Relaxed point defects in Ca6CrN6Fe (Amm2)

Each is one defect in a periodic cell, named by the atoms that it adds and removes. Nearby atoms may have rearranged, and its site needn't be the most stable one. Unless it was free, the lattice is the bulk crystal's, which may come from another functional.

One interstitial He atom (Ca24Cr4Fe4HeN24), relaxed in r2SCAN with the lattice free:
57
Lattice="0.0001 12.828 -5.0423 4.9943 -8.5528 10.0825 0.0003 17.1056 -20.1652" pbc="T T T"
Ca 2.475 23.247 -18.95
N 2.495 18.806 -16.455
Ca 2.475 21.397 -16.22
Ca 2.491 15.232 -13.914
Ca 2.49 18.969 -13.912
N 2.483 12.825 -13.845
N 4.977 18.741 -13.771
Cr 4.977 17.1 -13.117
Fe 2.479 12.828 -12.038
N 2.475 11.136 -11.405
N 2.48 14.517 -11.397
Ca 4.977 14.697 -11.266
N 4.977 17.099 -11.298
Ca 2.484 17.087 -11.177
Ca 4.977 8.563 -8.989
Ca 2.481 10.972 -8.869
Ca 2.484 14.694 -8.867
N 2.482 8.558 -8.815
N 4.977 11.206 -8.774
N 4.977 14.454 -8.769
Cr 4.977 12.83 -8.104
Fe 2.494 8.556 -7.009
N 2.459 6.861 -6.371
N 2.464 10.253 -6.372
N 4.977 12.83 -6.271
Ca 4.977 6.68 -6.234
Ca 4.977 10.425 -6.226
Ca 2.485 12.844 -6.137
Ca 4.977 4.28 -3.942
N 2.477 4.272 -3.762
Ca 2.468 6.679 -3.831
Ca 2.469 10.416 -3.829
N 4.977 6.894 -3.748
N 4.977 10.153 -3.735
Cr 4.977 8.515 -3.085
Fe 2.481 4.276 -1.955
N 2.484 2.583 -1.322
N 2.479 5.964 -1.314
N 4.977 8.511 -1.251
Ca 4.977 2.401 -1.181
Ca 4.977 6.134 -1.183
Ca 2.475 8.534 -1.095
Ca 4.977 -0.005 1.09
Ca 2.479 2.419 1.214
N 2.477 0.005 1.268
N 4.977 2.676 1.311
N 4.977 5.933 1.297
Cr 4.977 4.313 1.961
Fe 2.466 0.003 3.074
N 2.5 -1.692 3.712
Ca 4.976 -1.974 3.802
Ca 4.976 1.973 3.805
N 4.977 4.319 3.795
He 4.984 -0.002 4.509
Ca 4.977 -4.288 6.132
N 4.977 -1.645 6.394
Ca 4.977 -6.132 8.906
